Relaxed structures: Y2CoAl4Ge2

Films of Y2CoAl4Ge2 were cut with (001) or (101) faces. Each has the bulk's composition, and bare surfaces. Indices refer to the conventional cell of the ordered crystal (I4/mmm). The in-plane lattice was held at the bulk's, and all atoms relaxed.

Y2CoAl4Ge2 (I4/mmm), relaxed in PBEsol (VASP):
{"group": "I4/mmm", "cell": {"a": 4.084, "c": 19.37}, "sites": [["Al", "8g", 0, 0.5, 0.0659], ["Co", "2a", 0, 0, 0], ["Ge", "4e", 0, 0, 0.3364], ["Y", "4e", 0, 0, 0.1848]]}

Y2CoAl4Ge2 (I4/mmm), relaxed in N12 (VASP):
{"group": "I4/mmm", "cell": {"a": 4.052, "c": 19.381}, "sites": [["Al", "8g", 0, 0.5, 0.0655], ["Co", "2a", 0, 0, 0], ["Ge", "4e", 0, 0, 0.3387], ["Y", "4e", 0, 0, 0.1872]]}

The (001) surface of Y2CoAl4Ge2 (I4/mmm), 9.7 Å film, relaxed in r2SCAN (VASP):
9
Lattice="4.1075 0 0 0 4.1075 0 0 0 20.1581" pbc="T T F"
Y 2.054 2.054 6.623
Ge 0 0 6.86
Al 2.054 0 8.814
Al 0 2.054 8.814
Co 2.054 2.054 10.079
Al 2.054 0 11.344
Al 0 2.054 11.344
Ge 0 0 13.298
Y 2.054 2.054 13.535

The (001) surface of Y2CoAl4Ge2 (I4/mmm), 9.7 Å film, relaxed in PBEsol (VASP):
9
Lattice="4.0843 0 0 0 4.0843 0 0 0 20.1581" pbc="T T F"
Y 2.042 2.042 6.633
Ge 0 0 6.827
Al 2.042 0 8.805
Al 0 2.042 8.805
Co 2.042 2.042 10.079
Al 2.042 0 11.353
Al 0 2.042 11.353
Ge 0 0 13.331
Y 2.042 2.042 13.525

The (001) surface of Y2CoAl4Ge2 (I4/mmm), 9.7 Å film, relaxed in N12 (VASP):
9
Lattice="4.0519 0 0 0 4.0519 0 0 0 20.1581" pbc="T T F"
Y 2.026 2.026 6.604
Ge 0 0 6.829
Al 2.026 0 8.818
Al 0 2.026 8.818
Co 2.026 2.026 10.079
Al 2.026 0 11.34
Al 0 2.026 11.34
Ge 0 0 13.329
Y 2.026 2.026 13.554

The (101) surface of Y2CoAl4Ge2 (I4/mmm), 8.0 Å film, relaxed in r2SCAN (VASP):
18
Lattice="4.1075 0 0 -2.0538 9.9433 0 0 0 20.4665" pbc="T T F"
Al 0 0.866 6.645
Ge 2.054 2.516 6.799
Y 2.054 5.642 7.448
Al 0 7.915 7.729
Co 2.054 9.122 8.264
Al 2.054 0.427 8.514
Y 0 2.693 9.04
Ge 0 5.588 9.513
Al 2.054 7.43 9.93
Al 2.054 9.917 10.536
Ge 2.054 1.816 10.953
Y 2.054 4.71 11.427
Al 0 6.977 11.953
Co 2.054 8.225 12.203
Al 0 9.432 12.738
Y 0 1.762 13.019
Ge 0 4.888 13.668
Al 2.054 6.537 13.822

The (101) surface of Y2CoAl4Ge2 (I4/mmm), 8.0 Å film, relaxed in PBEsol (VASP):
18
Lattice="4.0843 0 0 -2.0422 9.898 0 0 0 20.4665" pbc="T T F"
Al 0 0.864 6.645
Ge 2.042 2.528 6.818
Y 2.042 5.558 7.498
Al 0 7.851 7.761
Co 2.042 9.071 8.264
Al 2.042 0.436 8.522
Y 0 2.691 9.052
Ge 0 5.548 9.523
Al 2.042 7.384 9.936
Al 2.042 9.884 10.531
Ge 2.042 1.822 10.943
Y 2.042 4.679 11.414
Al 0 6.934 11.945
Co 2.042 8.197 12.203
Al 0 9.417 12.706
Y 0 1.812 12.969
Ge 0 4.842 13.649
Al 2.042 6.506 13.822

The (101) surface of Y2CoAl4Ge2 (I4/mmm), 8.0 Å film, relaxed in N12 (VASP):
18
Lattice="4.0519 0 0 -2.026 9.8999 0 0 0 20.4665" pbc="T T F"
Al 0 0.841 6.67
Ge 2.026 2.483 6.777
Y 2.026 5.498 7.516
Al 0 7.83 7.824
Co 2.026 9.055 8.266
Al 2.026 0.424 8.52
Y 0 2.738 9.053
Ge 0 5.595 9.557
Al 2.026 7.391 9.952
Al 2.026 9.88 10.514
Ge 2.026 1.777 10.909
Y 2.026 4.634 11.413
Al 0 6.947 11.946
Co 2.026 8.216 12.201
Al 0 9.441 12.642
Y 0 1.874 12.951
Ge 0 4.888 13.689
Al 2.026 6.531 13.797
